Relaxed structures: In0.625Al0.25Ga0.125As/In0.1875Al0.8125As0.8125Sb0.1875 on InP(001)

Each layer is strained to the substrate's lattice, and an alloy is one quasirandom cell.

A superlattice of the two layers (Al26As43Ga4In18Sb5), relaxed in r2SCAN:
96
Lattice="8.3226 0 0 0 8.3226 0 0 0 35.2207" pbc="T T T"
In 8.293 8.213 0.738
In 4.19 8.303 0.71
Ga 4.154 4.198 0.752
Al 0.009 4.273 0.798
As 2.091 4.272 2.149
As 6.234 4.188 2.18
As 2.089 8.223 2.252
As 6.233 8.317 2.341
Al 6.243 2.117 3.618
Al 6.224 6.222 3.635
In 2.076 2.108 3.664
Ga 2.103 6.226 3.651
As 4.171 6.236 5.015
As 8.316 6.236 4.976
As 4.283 2.087 5.094
As 8.197 2.088 5.094
In 4.201 4.19 6.639
In 8.282 4.201 6.62
In 8.28 8.284 6.635
In 4.201 8.294 6.652
As 2.073 4.16 8.135
As 2.073 0.008 8.185
As 6.25 4.273 8.257
As 6.247 8.22 8.307
In 2.071 2.114 9.747
In 6.251 2.111 9.744
In 2.07 6.217 9.738
Al 6.249 6.217 9.736
As 4.271 6.157 11.19
As 8.206 6.153 11.223
As 4.164 2.176 11.316
As 8.32 2.173 11.347
Ga 4.208 4.208 12.701
Al 8.277 4.201 12.73
In 4.199 8.288 12.727
In 8.278 8.288 12.769
As 2.096 4.282 14.014
As 6.226 4.17 14.186
As 2.097 8.219 14.255
As 6.216 0.009 14.385
In 2.119 2.164 15.578
Ga 2.107 6.172 15.593
Al 6.215 6.208 15.638
Al 6.198 2.13 15.653
As 0.015 6.192 16.922
As 8.244 2.131 16.997
As 4.144 6.192 17.042
As 4.232 2.133 17.163
Al 4.083 8.285 18.393
Al 4.174 4.207 18.55
In 0.084 8.305 18.469
In 8.301 4.182 18.602
As 2.201 4.188 20.019
As 2.226 8.303 19.999
Sb 6.122 8.29 20.024
As 6.115 4.211 20.092
Al 2.232 2.093 21.332
Al 2.142 6.235 21.425
Al 6.079 2.17 21.46
Al 6.199 6.173 21.579
Sb 0.032 2.018 22.78
As 0.051 6.288 22.801
As 4.11 2.113 22.936
As 4.119 6.208 22.942
Al 0.117 8.217 24.322
Al 4.062 8.317 24.26
In 0.019 4.227 24.437
Al 4.131 4.165 24.369
As 2.116 8.301 25.784
Sb 6.224 8.305 25.767
As 2.206 4.166 25.88
As 6.111 4.169 25.868
Al 2.124 2.071 27.185
Al 2.135 6.238 27.204
Al 6.19 2.149 27.282
Al 6.178 6.165 27.303
As 0.029 2.099 28.492
As 0.028 6.213 28.502
As 4.119 2.079 28.697
As 4.119 6.232 28.697
In 0.091 0.001 30.062
In 0.037 4.15 30.117
Al 4.126 4.171 30.092
Al 4.072 8.304 30.063
As 6.129 4.172 31.54
As 2.201 4.168 31.61
As 2.197 8.299 31.657
Sb 6.151 8.313 31.652
Al 2.218 2.103 32.967
Al 6.11 2.23 33.036
Al 2.125 6.197 33.035
Al 6.223 6.093 33.075
Sb 0.022 2.188 34.428
As 0.011 6.108 34.385
As 4.172 6.129 34.448
As 4.145 2.202 34.501
